Relaxed structures: KNaPdS2

One point defect at a time was put into KNaPdS2: Na vacancy; Pd vacancy; K interstitial. The perfect cell has 50 atoms. Its lattice was held, and the atoms relaxed.

KNaPdS2 (Cmc21), relaxed in r2SCAN+D3(BJ):
{"group": "Cmc2_1", "cell": {"a": 3.595, "b": 10.957, "c": 11.016}, "sites": [["K", "4a", 0, 0.171, 0.5001], ["Na", "4a", 0, 0.4317, 0.7078], ["Pd", "4a", 0, 0.1352, 0.8337], ["S", "4a", 0, 0.2751, 0.2248], ["S", "4a", 0, 0.4523, 0.443]]}

A neutral Na vacancy in KNaPdS2 (Cmc21), 50-atom cell, spin-polarized, relaxed in r2SCAN:
49
Lattice="9.0245 5.5456 0 9.0245 -5.5456 0 0 0 -11.1552" pbc="T T T"
K 9.075 -3.672 -11.096
K 3.559 1.874 -11.096
K 10.829 2.007 -11.099
Na 5.175 -0.792 -8.857
Na 16.483 -0.792 -8.857
Na 8.984 -0.746 -8.841
Na 12.675 -0.746 -8.841
S 7.209 -3.093 -8.626
S 10.829 -2.932 -8.557
S 9.004 2.332 -8.617
S 12.655 2.332 -8.617
S 5.425 2.453 -8.626
Pd 9.042 -3.998 -7.403
Pd 7.198 1.43 -7.414
Pd 10.829 1.423 -7.404
Pd 14.461 1.43 -7.414
Pd 3.592 1.547 -7.403
S 5.365 0.517 -6.216
S 9 0.529 -6.178
S 12.659 0.529 -6.178
S 16.294 0.517 -6.216
S 1.805 0.661 -6.172
K 3.555 -1.882 -5.643
K 7.202 -1.902 -5.58
K 14.457 -1.902 -5.58
K 9.079 3.664 -5.643
K 10.829 -1.829 -5.53
Na 1.805 0.844 -3.296
Na 5.389 0.772 -3.267
Na 16.27 0.772 -3.267
Na 9.013 0.779 -3.237
Na 12.646 0.779 -3.237
S 5.437 -2.505 -3.074
S 7.197 3.041 -3.074
S 10.829 3.031 -3.116
S 9.021 -2.463 -3.037
S 12.637 -2.463 -3.037
Pd 3.607 -1.501 -1.938
Pd 7.216 -1.49 -1.855
Pd 14.443 -1.49 -1.855
Pd 9.028 4.045 -1.938
Pd 10.829 -1.484 -1.845
S 1.805 -0.501 -0.822
S 5.383 -0.534 -0.685
S 16.276 -0.534 -0.685
S 9.022 -0.524 -0.648
S 12.637 -0.524 -0.648
K 7.197 1.889 -0.007
K 14.462 1.889 -0.007

A neutral Na vacancy in KNaPdS2 (Cmc21), 50-atom cell, spin-polarized, relaxed in PBEsol (doubtful):
49
Lattice="8.9858 5.4977 0 8.9858 -5.4977 0 0 0 -11.0784" pbc="T T T"
K 9.034 -3.669 -11.022
K 3.546 1.828 -11.022
K 10.783 1.963 -11.016
Na 5.158 -0.793 -8.794
Na 8.946 -0.763 -8.774
Na 12.62 -0.763 -8.774
Na 16.408 -0.793 -8.794
S 7.177 -3.107 -8.572
S 8.966 2.284 -8.557
S 12.6 2.284 -8.557
S 5.403 2.391 -8.572
S 10.783 -2.956 -8.5
Pd 9.001 -3.967 -7.35
Pd 7.168 1.413 -7.362
Pd 10.783 1.41 -7.353
Pd 14.398 1.413 -7.362
Pd 3.58 1.53 -7.35
S 5.345 0.537 -6.171
S 16.221 0.537 -6.171
S 8.965 0.548 -6.137
S 12.601 0.548 -6.137
S 1.797 0.677 -6.123
K 3.54 -1.837 -5.612
K 9.04 3.661 -5.612
K 7.173 -1.86 -5.55
K 14.393 -1.86 -5.55
K 10.783 -1.792 -5.499
Na 1.797 0.838 -3.267
Na 5.367 0.775 -3.246
Na 8.976 0.787 -3.215
Na 12.59 0.787 -3.215
Na 16.199 0.775 -3.246
S 5.417 -2.441 -3.058
S 7.163 3.057 -3.058
S 10.783 3.051 -3.098
S 8.983 -2.4 -3.02
S 12.583 -2.4 -3.02
Pd 3.593 -1.484 -1.922
Pd 8.987 4.014 -1.922
Pd 7.186 -1.472 -1.839
Pd 10.783 -1.466 -1.831
Pd 14.38 -1.472 -1.839
S 1.797 -0.525 -0.801
S 5.361 -0.555 -0.678
S 16.205 -0.555 -0.678
S 8.985 -0.543 -0.64
S 12.581 -0.543 -0.64
K 7.168 1.845 -0.007
K 14.398 1.845 -0.007

A neutral Na vacancy in KNaPdS2 (Cmc21), 50-atom cell, spin-polarized, relaxed in r2SCAN+D3(BJ):
49
Lattice="8.9866 5.4787 0 8.9866 -5.4787 0 0 0 -11.0158" pbc="T T T"
K 9.037 -3.634 -10.957
K 3.544 1.845 -10.957
K 10.784 1.961 -10.963
Na 5.165 -0.767 -8.751
Na 16.403 -0.767 -8.751
Na 8.945 -0.72 -8.736
Na 12.623 -0.72 -8.736
S 7.177 -3.024 -8.53
S 10.784 -2.874 -8.47
S 8.971 2.338 -8.52
S 12.597 2.338 -8.52
S 5.404 2.455 -8.53
Pd 9.003 -3.942 -7.32
Pd 7.169 1.428 -7.325
Pd 10.784 1.421 -7.311
Pd 14.399 1.428 -7.325
Pd 3.578 1.537 -7.32
S 5.344 0.51 -6.131
S 8.962 0.522 -6.092
S 12.606 0.522 -6.092
S 16.223 0.51 -6.131
S 1.797 0.64 -6.103
K 3.541 -1.854 -5.567
K 9.04 3.625 -5.567
K 7.172 -1.873 -5.509
K 14.396 -1.873 -5.509
K 10.784 -1.807 -5.462
Na 5.37 0.746 -3.23
Na 16.198 0.746 -3.23
Na 1.797 0.802 -3.249
Na 8.975 0.753 -3.2
Na 12.593 0.753 -3.2
S 10.784 2.977 -3.079
S 5.411 -2.49 -3.048
S 8.983 -2.458 -3.013
S 12.585 -2.458 -3.013
S 7.171 2.989 -3.048
Pd 3.591 -1.491 -1.901
Pd 8.99 3.988 -1.901
Pd 7.185 -1.482 -1.831
Pd 10.784 -1.478 -1.822
Pd 14.382 -1.482 -1.831
S 1.797 -0.508 -0.767
S 5.365 -0.524 -0.659
S 16.203 -0.524 -0.659
S 8.985 -0.518 -0.627
S 12.583 -0.518 -0.627
K 7.171 1.864 -0.005
K 14.397 1.864 -0.005

A neutral Pd vacancy in KNaPdS2 (Cmc21), 50-atom cell, spin-polarized, relaxed in r2SCAN:
49
Lattice="9.0245 5.5456 0 9.0245 -5.5456 0 0 0 -11.1552" pbc="T T T"
K 9.044 -3.63 -11.117
K 3.591 1.915 -11.117
K 10.829 1.916 -11.075
Na 5.445 -0.76 -8.885
Na 16.214 -0.76 -8.885
Na 1.805 -0.89 -8.797
Na 9.03 -0.648 -8.713
Na 12.629 -0.648 -8.713
S 8.857 2.558 -8.706
S 12.802 2.558 -8.706
S 7.232 -3.08 -8.635
S 10.829 -2.962 -8.597
S 5.402 2.465 -8.635
Pd 9.035 -4.037 -7.441
Pd 3.599 1.508 -7.441
Pd 7.23 1.475 -7.423
Pd 14.429 1.475 -7.423
S 5.373 0.483 -6.272
S 16.286 0.483 -6.272
S 1.805 0.539 -6.231
S 8.814 0.463 -6.064
S 12.845 0.463 -6.064
K 3.536 -1.999 -5.66
K 9.098 3.546 -5.66
K 7.146 -1.985 -5.571
K 14.513 -1.985 -5.571
K 10.829 -1.832 -5.557
Na 5.428 0.741 -3.333
Na 16.23 0.741 -3.333
Na 1.805 0.758 -3.281
Na 8.998 0.777 -3.244
Na 12.661 0.777 -3.244
S 5.407 -2.456 -3.066
S 7.227 3.089 -3.066
S 9.021 -2.495 -3.036
S 12.637 -2.495 -3.036
S 10.829 3.053 -3.036
Pd 3.606 -1.481 -1.865
Pd 7.22 -1.481 -1.868
Pd 10.829 -1.498 -1.855
Pd 14.439 -1.481 -1.868
Pd 9.028 4.065 -1.865
S 1.805 -0.527 -0.65
S 5.415 -0.494 -0.706
S 9.028 -0.526 -0.657
S 12.631 -0.526 -0.657
S 16.244 -0.494 -0.706
K 7.191 1.918 -0.034
K 14.467 1.918 -0.034

A neutral Pd vacancy in KNaPdS2 (Cmc21), 50-atom cell, spin-polarized, relaxed in PBEsol:
49
Lattice="8.9858 5.4977 0 8.9858 -5.4977 0 0 0 -11.0784" pbc="T T T"
K 9.005 -3.625 -11.041
K 3.575 1.873 -11.041
K 10.783 1.877 -10.994
Na 5.426 -0.765 -8.833
Na 16.14 -0.765 -8.833
Na 1.797 -0.901 -8.737
S 8.803 2.518 -8.661
S 12.763 2.518 -8.661
S 7.201 -3.094 -8.576
Na 8.995 -0.638 -8.636
Na 12.571 -0.638 -8.636
S 5.379 2.404 -8.576
S 10.783 -2.968 -8.537
Pd 8.998 -4.011 -7.392
Pd 3.582 1.487 -7.392
Pd 7.198 1.459 -7.371
Pd 14.368 1.459 -7.371
S 5.35 0.497 -6.233
S 16.216 0.497 -6.233
S 1.797 0.554 -6.186
S 8.755 0.473 -5.999
S 12.811 0.473 -5.999
K 3.522 -1.97 -5.636
K 9.058 3.527 -5.636
K 7.113 -1.952 -5.531
K 14.453 -1.952 -5.531
K 10.783 -1.781 -5.516
Na 5.412 0.744 -3.319
Na 16.154 0.744 -3.319
Na 1.797 0.76 -3.262
Na 8.955 0.776 -3.22
Na 12.61 0.776 -3.22
S 5.385 -2.393 -3.047
S 8.985 -2.441 -3.009
S 12.581 -2.441 -3.009
S 7.195 3.105 -3.047
S 10.783 3.064 -3.019
Pd 3.59 -1.461 -1.854
Pd 7.19 -1.462 -1.852
Pd 14.376 -1.462 -1.852
Pd 8.99 4.037 -1.854
Pd 10.783 -1.483 -1.833
S 5.391 -0.505 -0.707
S 16.175 -0.505 -0.707
S 1.797 -0.546 -0.647
S 8.989 -0.547 -0.644
S 12.577 -0.547 -0.644
K 7.16 1.881 -0.04
K 14.406 1.881 -0.04

A neutral Pd vacancy in KNaPdS2 (Cmc21), 50-atom cell, spin-polarized, relaxed in r2SCAN+D3(BJ):
49
Lattice="8.9866 5.4787 0 8.9866 -5.4787 0 0 0 -11.0158" pbc="T T T"
K 9.001 -3.597 -10.981
K 3.58 1.882 -10.981
K 10.784 1.887 -10.945
Na 5.425 -0.731 -8.771
Na 16.143 -0.731 -8.771
Na 1.797 -0.827 -8.697
Na 9 -0.647 -8.633
Na 12.568 -0.647 -8.633
S 8.853 2.545 -8.6
S 12.715 2.545 -8.6
S 7.191 -3.026 -8.541
S 10.784 -2.929 -8.507
S 5.39 2.453 -8.541
Pd 8.99 -3.982 -7.344
Pd 3.591 1.496 -7.344
Pd 7.218 1.467 -7.333
Pd 14.35 1.467 -7.333
S 5.367 0.479 -6.175
S 16.201 0.479 -6.175
S 1.797 0.536 -6.133
S 8.827 0.462 -6.005
S 12.74 0.462 -6.005
K 3.52 -1.957 -5.581
K 9.061 3.522 -5.581
K 7.127 -1.946 -5.505
K 14.441 -1.946 -5.505
K 10.784 -1.822 -5.491
Na 5.403 0.726 -3.286
Na 16.164 0.726 -3.286
Na 1.797 0.739 -3.238
Na 8.966 0.75 -3.204
Na 12.602 0.75 -3.204
S 8.984 -2.478 -3.013
S 12.584 -2.478 -3.013
S 5.385 -2.447 -3.041
S 7.196 3.031 -3.041
S 10.784 2.995 -3.009
Pd 3.591 -1.473 -1.839
Pd 7.189 -1.473 -1.84
Pd 10.784 -1.488 -1.826
Pd 14.379 -1.473 -1.84
Pd 8.99 4.006 -1.839
S 5.392 -0.492 -0.675
S 16.176 -0.492 -0.675
S 1.797 -0.518 -0.628
S 8.989 -0.522 -0.624
S 12.579 -0.522 -0.624
K 7.167 1.887 -0.029
K 14.401 1.887 -0.029

A neutral K interstitial in KNaPdS2 (Cmc21), 50-atom cell, relaxed in r2SCAN:
51
Lattice="9.0245 5.5456 0 9.0245 -5.5456 0 0 0 -11.1552" pbc="T T T"
K 3.605 1.874 -11.13
K 7.18 1.917 -11.149
K 10.782 1.948 -11.107
K 14.36 1.916 -11.114
K 9.024 -3.591 -11.045
Na 5.404 -0.757 -8.851
Na 1.778 -0.767 -8.819
Na 12.647 -0.838 -8.829
Na 16.217 -0.845 -8.823
Na 9.023 -0.726 -8.819
S 7.211 -2.988 -8.637
S 10.84 -3.045 -8.613
S 5.423 2.391 -8.643
S 9.004 2.45 -8.6
S 12.599 2.531 -8.629
Pd 9.023 -4.04 -7.467
Pd 14.431 1.498 -7.5
Pd 3.601 1.437 -7.437
Pd 7.214 1.427 -7.407
Pd 10.823 1.482 -7.42
S 12.66 0.443 -6.312
S 16.239 0.477 -6.341
S 5.401 0.441 -6.208
S 1.774 0.524 -6.232
S 9.037 0.531 -6.154
K 14.409 -2.126 -5.668
K 3.557 -1.908 -5.602
K 7.238 -1.928 -5.592
K 10.812 -1.946 -5.597
K 8.975 3.656 -5.611
Na 14.527 0.561 -4.387
Na 1.835 0.776 -3.28
Na 8.715 0.861 -3.261
K 12.015 0.745 -3.213
Na 5.312 0.772 -3.235
S 5.384 -2.569 -3.06
S 9.038 -2.429 -3.076
S 7.142 3.259 -3.062
S 10.673 3.313 -3.091
S 12.619 -2.46 -3.021
Na 7.577 -4.617 -2.716
Pd 3.553 -1.466 -1.865
Pd 7.189 -1.497 -1.88
Pd 10.783 -1.544 -1.76
Pd 14.374 -1.409 -1.777
Pd 8.946 4.157 -1.776
S 5.397 -0.549 -0.659
S 8.964 -0.497 -0.665
S 1.772 -0.495 -0.596
S 12.554 -0.588 -0.472
S 16.175 -0.521 -0.465

A neutral K interstitial in KNaPdS2 (Cmc21), 50-atom cell, relaxed in PBEsol:
51
Lattice="8.9858 5.4977 0 8.9858 -5.4977 0 0 0 -11.0784" pbc="T T T"
K 3.591 1.836 -11.055
K 7.149 1.872 -11.072
K 8.988 -3.591 -10.965
K 10.731 1.903 -11.024
K 14.3 1.873 -11.039
Na 1.771 -0.772 -8.752
Na 5.381 -0.766 -8.789
Na 12.597 -0.84 -8.771
Na 16.148 -0.848 -8.757
Na 8.987 -0.736 -8.755
S 10.797 -3.056 -8.556
S 7.18 -3.006 -8.579
S 5.4 2.334 -8.587
S 12.545 2.466 -8.572
S 8.966 2.397 -8.536
Pd 8.986 -4.01 -7.412
Pd 3.588 1.42 -7.385
Pd 7.182 1.411 -7.354
Pd 10.777 1.463 -7.363
Pd 14.368 1.476 -7.444
S 12.603 0.458 -6.264
S 16.172 0.495 -6.292
S 1.77 0.544 -6.184
S 5.378 0.456 -6.168
S 8.995 0.551 -6.109
K 14.347 -2.09 -5.636
K 3.543 -1.868 -5.571
K 7.204 -1.89 -5.559
K 10.765 -1.905 -5.564
K 8.939 3.649 -5.569
Na 14.466 0.579 -4.339
Na 1.83 0.791 -3.256
Na 5.288 0.776 -3.221
K 11.946 0.766 -3.195
Na 8.665 0.86 -3.233
S 8.994 -2.363 -3.064
S 10.634 3.32 -3.071
S 5.353 -2.491 -3.039
S 12.566 -2.396 -3.007
S 7.114 3.268 -3.042
Na 7.562 -4.565 -2.701
Pd 3.538 -1.451 -1.85
Pd 7.155 -1.48 -1.866
Pd 10.736 -1.525 -1.756
Pd 14.313 -1.39 -1.771
Pd 8.91 4.119 -1.761
S 8.925 -0.524 -0.654
S 5.37 -0.571 -0.65
S 1.767 -0.519 -0.589
S 12.501 -0.602 -0.484
S 16.105 -0.545 -0.468

A neutral K interstitial in KNaPdS2 (Cmc21), 50-atom cell, relaxed in r2SCAN+D3(BJ):
51
Lattice="8.9866 5.4787 0 8.9866 -5.4787 0 0 0 -11.0158" pbc="T T T"
K 3.591 1.85 -10.992
K 7.151 1.893 -11.012
K 10.738 1.924 -10.974
K 14.3 1.892 -10.979
K 8.983 -3.55 -10.914
Na 12.596 -0.821 -8.716
Na 16.149 -0.827 -8.707
Na 1.768 -0.75 -8.71
Na 5.381 -0.74 -8.742
Na 8.987 -0.711 -8.713
S 10.795 -2.996 -8.521
S 7.18 -2.938 -8.544
S 5.399 2.375 -8.548
S 8.965 2.434 -8.508
S 12.548 2.515 -8.536
Pd 8.986 -3.988 -7.375
Pd 14.371 1.483 -7.406
Pd 3.585 1.421 -7.344
Pd 7.183 1.411 -7.315
Pd 10.778 1.467 -7.332
S 12.604 0.43 -6.225
S 16.175 0.469 -6.24
S 5.378 0.427 -6.116
S 1.766 0.512 -6.139
S 9.001 0.518 -6.066
K 14.348 -2.097 -5.595
K 3.541 -1.888 -5.529
K 7.207 -1.907 -5.521
K 10.768 -1.922 -5.528
K 8.936 3.609 -5.542
Na 14.459 0.538 -4.318
K 11.967 0.73 -3.176
Na 1.826 0.762 -3.239
Na 5.296 0.757 -3.196
Na 8.687 0.845 -3.219
S 9.001 -2.406 -3.053
S 10.626 3.264 -3.065
S 5.36 -2.543 -3.032
S 12.566 -2.446 -2.997
S 7.11 3.205 -3.037
Na 7.54 -4.569 -2.698
Pd 7.159 -1.479 -1.854
Pd 3.538 -1.449 -1.839
Pd 14.313 -1.396 -1.754
Pd 10.739 -1.531 -1.735
Pd 8.905 4.103 -1.75
S 1.762 -0.481 -0.573
S 5.375 -0.536 -0.632
S 8.93 -0.486 -0.64
S 12.502 -0.575 -0.451
S 16.105 -0.508 -0.444
